Relaxed structures: Fm-3m Ir(100) on P63mc ZnO(11-20)

4 cells of Ir(100) on 1 of ZnO(11-20), with [01-1] along [0001]; the film is strained by +3.3% and −4.0% in the plane and +0.2% along its normal. The learned potential PET-MAD placed the film on the substrate, for up to three pairs of terminations. DFT then relaxed up to 6 Å on each side of the interface, with the rest of the substrate held and the rest of the film rigid, and the same atoms of each slab alone.

The strained slab of Fm-3m Ir(100) alone (Ir28), relaxed in r2SCAN+rVV10:
28
Lattice="5.2019 0 0 0 5.5981 0 0 0 25.6" pbc="T T F"
Ir 0.873 1.403 7.113
Ir 3.474 1.403 7.114
Ir 0.873 4.202 7.113
Ir 3.474 4.202 7.114
Ir 2.173 0.003 8.934
Ir 4.774 0.003 8.934
Ir 2.173 2.802 8.934
Ir 4.774 2.802 8.934
Ir 0.872 1.403 10.879
Ir 3.473 1.403 10.878
Ir 0.872 4.202 10.879
Ir 3.473 4.202 10.879
Ir 2.171 0.005 12.8
Ir 4.772 0.005 12.8
Ir 2.171 2.804 12.8
Ir 4.772 2.804 12.8
Ir 0.871 1.403 14.732
Ir 3.472 1.403 14.732
Ir 0.871 4.202 14.732
Ir 3.472 4.202 14.732
Ir 2.174 0.002 16.657
Ir 4.775 0.002 16.657
Ir 2.174 2.801 16.657
Ir 4.775 2.801 16.657
Ir 0.876 1.399 18.492
Ir 3.477 1.399 18.492
Ir 0.876 4.198 18.492
Ir 3.477 4.198 18.492
